Relaxed structures from a DFT study of the gas-phase oxidative addition Ru(C2H5)Cp(CO) + Si2H6 → Ru(C2H5)(SiH3)2Cp(CO)

They can include metastable forms and fragments. Learned potentials proposed many of the starting structures.

A free molecule (8 C, 16 H, 1 O, 1 Ru and 2 Si atoms, singlet), relaxed in ωB97X-D3(BJ):
28
pbc="F F F"
Ru -0.232 0.043 0.23
C 0.312 -0.785 -1.722
H 1.406 -0.756 -1.828
H 0.028 -1.843 -1.813
C -0.319 -0.005 -2.877
H -1.418 0.027 -2.812
H -0.063 -0.479 -3.841
H 0.038 1.035 -2.928
C 0.11 1.627 1.767
H 0.047 1.473 2.842
C -0.955 2.041 0.913
H -1.983 2.225 1.224
C -0.435 2.173 -0.412
H -0.993 2.487 -1.292
C 0.955 1.841 -0.368
H 1.638 1.825 -1.216
C 1.297 1.502 0.972
H 2.286 1.223 1.333
C -1.782 -0.839 -0.271
O -2.734 -1.382 -0.609
Si 1.37 -1.696 0.565
H 1.709 -2.02 1.985
H 2.672 -1.251 -0.018
H 1.023 -2.998 -0.061
Si -0.846 -1.182 2.201
H -2.222 -0.739 2.586
H -0.915 -2.663 2.071
H 0.008 -0.884 3.38

The reactants' complex (8 C, 16 H, 1 O, 1 Ru and 2 Si atoms, singlet), relaxed in ωB97X-D3(BJ):
28
pbc="F F F"
Ru 0.18 -0.017 -0.155
C 0.696 -0.611 -2.152
H 1.647 -0.105 -2.385
H 0.904 -1.69 -2.203
C -0.359 -0.252 -3.198
H -0.582 0.827 -3.217
H -1.311 -0.776 -3.021
H -0.019 -0.531 -4.212
C -0.9 1.596 0.949
H -1.762 1.404 1.587
C -0.935 1.903 -0.452
H -1.828 1.994 -1.069
C 0.409 2.117 -0.881
H 0.724 2.352 -1.897
C 1.275 1.921 0.227
H 2.36 2.01 0.218
C 0.463 1.603 1.366
H 0.824 1.432 2.379
C -1.1 -1.333 -0.37
O -1.901 -2.142 -0.518
Si -0.775 -1.357 3.245
H -2.115 -1.657 2.665
H -0.841 0.025 3.805
H -0.543 -2.287 4.386
Si 0.86 -1.479 1.586
H 2.154 -1.094 2.222
H 0.984 -2.92 1.225
H 1.491 -0.933 -0.13
